Relaxed structures: RbMgBi

Films of RbMgBi with (100) faces were cut to different thicknesses. Each has the bulk's composition, and bare surfaces. Indices refer to the conventional cell of the ordered crystal (P4/nmm). The in-plane lattice was held at the bulk's, and all atoms relaxed.

RbMgBi (P4/nmm), relaxed in OFR2 (VASP):
{"group": "P4/nmm", "origin": 2, "cell": {"a": 4.921, "c": 8.586}, "sites": [["Bi", "2c", 0.25, 0.25, 0.1961], ["Mg", "2a", 0.25, 0.75, 0], ["Rb", "2c", 0.25, 0.25, 0.6504]]}

The (100) surface of RbMgBi (P4/nmm), 4.9 Å film, relaxed in HSE06 (our DFT code):
6
Lattice="4.977 0 0 0 8.7393 0 0 0 15.4714" pbc="T T F"
Rb 0 5.425 6.041
Mg 2.489 0.501 6.925
Bi 0 1.935 6.984
Bi 2.489 6.804 8.487
Mg 0 8.239 8.546
Rb 2.489 3.314 9.43

The (100) surface of RbMgBi (P4/nmm), 4.9 Å film, relaxed in PBEsol (our DFT code):
6
Lattice="4.9427 0 0 0 8.6226 0 0 0 15.4714" pbc="T T F"
Rb 0 5.399 6.077
Mg 2.471 0.468 6.898
Bi 0 1.93 6.948
Bi 2.471 6.693 8.523
Mg 0 8.155 8.574
Rb 2.471 3.224 9.394

The (100) surface of RbMgBi (P4/nmm), 4.9 Å film, relaxed in r2SCAN (our DFT code):
6
Lattice="4.9791 0 0 0 8.7122 0 0 0 15.4714" pbc="T T F"
Rb 0 5.41 6.014
Mg 2.49 0.511 6.935
Bi 0 1.941 6.998
Bi 2.49 6.772 8.473
Mg 0 8.201 8.537
Rb 2.49 3.302 9.457

The (100) surface of RbMgBi (P4/nmm), 7.4 Å film, relaxed in HSE06 (our DFT code):
9
Lattice="4.977 0 0 0 8.7393 0 0 0 17.9429" pbc="T T F"
Bi 0 1.478 6.338
Rb 0 5.734 6.301
Mg 2.489 0.216 6.83
Mg 0 0.03 8.971
Rb 2.489 3.128 8.971
Bi 2.489 6.882 8.971
Mg 2.489 0.216 11.113
Bi 0 1.478 11.605
Rb 0 5.734 11.642

The (100) surface of RbMgBi (P4/nmm), 7.4 Å film, relaxed in PBEsol (our DFT code):
9
Lattice="4.9427 0 0 0 8.6226 0 0 0 17.9429" pbc="T T F"
Bi 0 1.503 6.35
Rb 0 5.631 6.345
Mg 2.471 0.207 6.82
Mg 0 0.043 8.971
Rb 2.471 3.068 8.971
Bi 2.471 6.772 8.971
Mg 2.471 0.207 11.123
Bi 0 1.503 11.593
Rb 0 5.631 11.598

The (100) surface of RbMgBi (P4/nmm), 7.4 Å film, relaxed in r2SCAN (our DFT code):
9
Lattice="4.9791 0 0 0 8.7122 0 0 0 17.9429" pbc="T T F"
Rb 0 5.683 6.288
Bi 0 1.491 6.351
Mg 2.49 0.226 6.823
Mg 0 0.022 8.971
Rb 2.49 3.133 8.971
Bi 2.49 6.867 8.971
Mg 2.49 0.226 11.12
Bi 0 1.491 11.592
Rb 0 5.683 11.655

The (100) surface of RbMgBi (P4/nmm), 9.9 Å film, relaxed in HSE06 (our DFT code):
12
Lattice="4.977 0 0 0 8.7393 0 0 0 20.4143" pbc="T T F"
Rb 0 5.765 6.293
Bi 0 1.825 6.52
Mg 2.489 0.464 6.793
Bi 2.489 7.081 8.826
Mg 0 0.1 8.948
Rb 2.489 3.178 9.123
Rb 0 5.561 11.291
Mg 2.489 8.639 11.467
Bi 0 1.658 11.589
Mg 0 8.276 13.621
Bi 2.489 6.914 13.894
Rb 2.489 2.974 14.121

The (100) surface of RbMgBi (P4/nmm), 9.9 Å film, relaxed in PBEsol (our DFT code):
12
Lattice="4.9427 0 0 0 8.6226 0 0 0 20.4143" pbc="T T F"
Rb 0 5.694 6.336
Bi 0 1.832 6.546
Mg 2.471 0.444 6.801
Bi 2.471 6.953 8.841
Mg 0 0.098 8.959
Rb 2.471 3.131 9.13
Rb 0 5.492 11.284
Mg 2.471 8.524 11.456
Bi 0 1.67 11.573
Mg 0 8.179 13.613
Bi 2.471 6.79 13.868
Rb 2.471 2.929 14.078

The (100) surface of RbMgBi (P4/nmm), 9.9 Å film, relaxed in r2SCAN (our DFT code):
12
Lattice="4.9791 0 0 0 8.7122 0 0 0 20.4143" pbc="T T F"
Rb 0 5.762 6.269
Bi 0 1.848 6.538
Mg 2.49 0.487 6.796
Bi 2.49 7.065 8.819
Mg 0 0.102 8.949
Rb 2.49 3.194 9.142
Rb 0 5.518 11.272
Mg 2.49 8.61 11.465
Bi 0 1.647 11.595
Mg 0 8.225 13.618
Bi 2.49 6.864 13.876
Rb 2.49 2.95 14.145

The (100) surface of RbMgBi (P4/nmm), 12.4 Å film, relaxed in HSE06 (our DFT code):
15
Lattice="4.977 0 0 0 8.7393 0 0 0 22.8858" pbc="T T F"
Rb 0 5.672 6.299
Bi 0 1.602 6.397
Mg 2.489 0.285 6.783
Bi 2.489 6.952 8.901
Mg 0 8.735 8.908
Rb 2.489 3.087 9.013
Bi 0 1.58 11.443
Rb 0 5.679 11.443
Mg 2.489 8.671 11.443
Rb 2.489 3.087 13.873
Bi 2.489 6.952 13.985
Mg 0 8.735 13.978
Mg 2.489 0.285 16.102
Bi 0 1.602 16.489
Rb 0 5.672 16.587

The (100) surface of RbMgBi (P4/nmm), 12.4 Å film, relaxed in PBEsol (our DFT code):
15
Lattice="4.9427 0 0 0 8.6226 0 0 0 22.8858" pbc="T T F"
Bi 0 1.618 6.43
Rb 0 5.591 6.353
Mg 2.471 0.27 6.797
Bi 2.471 6.831 8.922
Mg 0 8.621 8.925
Rb 2.471 3.035 9.031
Bi 0 1.596 11.443
Rb 0 5.594 11.443
Mg 2.471 8.556 11.443
Rb 2.471 3.035 13.855
Bi 2.471 6.831 13.964
Mg 0 8.621 13.961
Mg 2.471 0.27 16.089
Bi 0 1.618 16.456
Rb 0 5.591 16.533

The (100) surface of RbMgBi (P4/nmm), 12.4 Å film, relaxed in r2SCAN (our DFT code):
15
Lattice="4.9791 0 0 0 8.7122 0 0 0 22.8858" pbc="T T F"
Rb 0 5.644 6.278
Bi 0 1.608 6.407
Mg 2.49 0.29 6.78
Bi 2.49 6.928 8.898
Mg 0 8.701 8.909
Rb 2.49 3.091 9.019
Bi 0 1.577 11.443
Rb 0 5.639 11.443
Mg 2.49 8.642 11.443
Rb 2.49 3.091 13.867
Bi 2.49 6.928 13.988
Mg 0 8.701 13.977
Mg 2.49 0.29 16.106
Bi 0 1.608 16.478
Rb 0 5.644 16.608
